Relaxed surfaces of SrYMnFeO6 (R3)

Miller indices refer to the conventional cell with roughly a = 5.5 Å, c = 13.2 Å. A slab's termination, or an adsorbate's site, needn't be the most stable one. Unless it was free, the lattice is the bulk crystal's, which may come from another functional.

A (11-20) slab (4 Fe, 4 Mn, 24 O, 4 Sr and 4 Y atoms, net moment 32 μB), relaxed in r2SCAN+U with the first 16 atoms held:
40
Lattice="5.3956 0 0 -0.1026 7.666 0 0 0 26.0287" pbc="T T F"
O 2.738 3.808 11.437
Mn 2.683 1.924 11.712
Y 5.192 3.724 11.712
Fe 2.623 5.751 11.712
Sr 5.284 7.66 11.712
O 2.711 0.059 12.164
O 1.143 2.244 12.812
O 4.246 5.441 12.882
O 3.91 2.174 13.147
O 1.438 5.621 13.274
O -0.011 7.641 14.161
Fe -0.023 1.918 14.435
Sr 2.638 3.827 14.435
Mn -0.066 5.757 14.435
Y 2.443 7.557 14.435
O -0.038 3.892 14.887
O 3.563 1.663 7.979
O 1.525 5.752 8.036
O 0.094 7.634 8.827
Sr 2.601 3.774 8.947
Y 2.444 7.654 8.938
Fe 5.105 1.844 8.986
Mn 0.077 5.766 9.074
O 5.259 3.836 9.179
O 3.697 6.063 9.993
O 1.583 1.665 10.168
O 4.22 1.819 10.656
O 0.942 5.706 10.656
O 3.746 6.03 15.409
O 1.655 1.655 15.507
O 1.121 6.014 15.919
O 4.256 1.912 16.186
O 2.425 3.831 16.975
Mn 2.51 1.883 17.098
Y 0.089 3.781 17.098
Fe 2.871 5.757 17.107
O 2.754 0.036 17.439
Sr -0.091 7.644 17.363
O 1.058 2.041 18.13
O 4.429 5.422 18.053

A (10-14) slab (4 Fe, 4 Mn, 24 O, 4 Sr and 4 Y atoms, net moment 32 μB), relaxed in r2SCAN+U with the first 16 atoms held:
40
Lattice="5.4466 0 0 0 7.6667 0 0 0 25.9185" pbc="T T F"
Y 0 3.654 11.428
Fe 2.723 1.846 11.585
O 2.271 3.82 11.596
Mn 2.723 5.685 11.593
Sr 0 7.588 11.573
O 2.998 7.568 11.674
O 4.346 2.157 12.755
O 1.288 5.919 12.823
O 3.884 5.529 13.095
O 1.553 1.514 13.203
Y 2.723 7.451 14.126
Mn 0 1.816 14.291
Sr 2.723 3.719 14.271
Fe 0 5.643 14.282
O 4.995 7.617 14.294
O 0.274 3.699 14.371
O 3.687 5.874 7.907
O 1.701 1.579 7.972
Sr 2.695 3.834 8.796
O 5.189 0.021 8.908
Mn 0.202 1.813 8.926
O 0.189 3.753 8.879
Fe 5.244 5.692 8.89
Y 2.855 7.632 8.992
O 3.924 1.997 9.966
O 1.613 5.99 9.967
O 1.103 1.792 10.491
O 4.293 5.385 10.549
O 3.867 1.88 15.284
O 1.642 5.916 15.343
O 1.087 1.662 15.825
O 4.284 5.403 15.961
Y 0.099 3.658 16.836
Fe 2.932 1.803 16.936
O 2.39 3.707 16.862
Mn 2.496 5.621 16.92
O 2.817 7.491 17.085
Sr 5.383 7.536 17.08
O 4.473 2.101 17.914
O 1.027 5.516 17.9

A (01-12) slab (3 Fe, 3 Mn, 18 O, 3 Sr and 3 Y atoms, net moment 24 μB), relaxed in r2SCAN+U with the first 10 atoms held:
30
Lattice="5.3956 0 0 0 5.4466 0 0 0 25.3496" pbc="T T F"
O 3.899 3.894 11.533
O 1.311 4.286 11.713
Mn 2.815 0 11.849
Fe 0.126 2.723 11.843
O 1.588 1.435 12.099
O 4.355 1.101 12.169
Y 0.307 0 13.648
O 2.76 5.172 13.733
Sr 2.861 2.723 13.751
O 0.141 3.175 13.817
O 1.487 1.454 7.939
O 4.153 1.479 8.027
Fe 2.816 0.059 8.085
Mn 0.135 2.728 8.114
O 1.509 4.066 8.236
O 4.154 4.061 8.264
Y 2.813 2.725 9.537
Sr 0.099 0.015 9.839
O 0.248 2.535 9.932
O 2.824 0.423 10.029
O 1.275 1.2 15.468
O 4.088 1.552 15.525
Mn 0.178 2.749 15.695
Fe 2.875 5.406 15.671
O 4.376 4.202 15.903
O 1.705 3.824 16.04
Y 3.12 2.531 17.252
Sr 0.279 0.03 17.528
O 5.347 2.531 17.648
O 2.846 0.429 17.693

A (02-21) slab (5 Fe, 5 Mn, 30 O, 5 Sr and 5 Y atoms, net moment 40 μB), relaxed in r2SCAN+U with the first 19 atoms held:
50
Lattice="5.4466 0 0 -2.7233 8.9088 0 0 0 26.8822" pbc="T T F"
O 3.175 1.64 11.292
O -1.623 6.036 11.618
Fe 0 4.843 11.825
O 1.563 3.716 12.218
O 2.449 8.148 12.343
Sr 0 8.066 12.403
O 4.158 3.632 12.686
Mn 2.723 2.417 12.987
O 1.17 1.303 13.168
Y 2.723 5.456 13.532
O 0.452 5.678 13.613
O 3.824 1.165 13.939
Fe 2.723 8.881 14.146
O -1.161 7.755 14.539
Sr 0 3.195 14.724
O 2.449 3.278 14.664
O 1.435 7.671 15.007
Mn 0 6.455 15.309
O -1.553 5.342 15.49
O -0.115 8.475 7.847
Sr -2.652 8.793 7.844
O 0.33 4.767 7.859
O 4.022 2.064 8.356
Mn -0.047 3.21 8.52
O 3.118 6.478 8.985
Y -0.113 6.65 9.023
O 1.134 1.914 9.087
Fe 2.789 0.797 9.355
O 1.613 8.611 9.905
Sr 2.644 4.093 10.046
O -0.325 3.788 10.19
O -1.26 8.471 10.33
Mn 2.729 7.279 10.674
O 1.147 6.148 10.83
Y -0.012 1.449 11.267
Y 2.823 0.608 15.93
O 0.549 0.907 15.871
O 1.138 5.232 16.189
Fe 2.705 3.927 16.649
O 4.024 2.487 16.741
O -0.306 7.238 16.984
Sr 2.697 7.121 17.137
Mn 0.034 1.498 17.519
O 1.082 3.014 17.57
O 4.121 0.213 17.805
O 3.299 4.922 18.117
Y -0.013 5.005 18.115
O 1.269 0.379 18.372
Fe 0.012 8.187 18.694
O 0.525 6.632 19.416
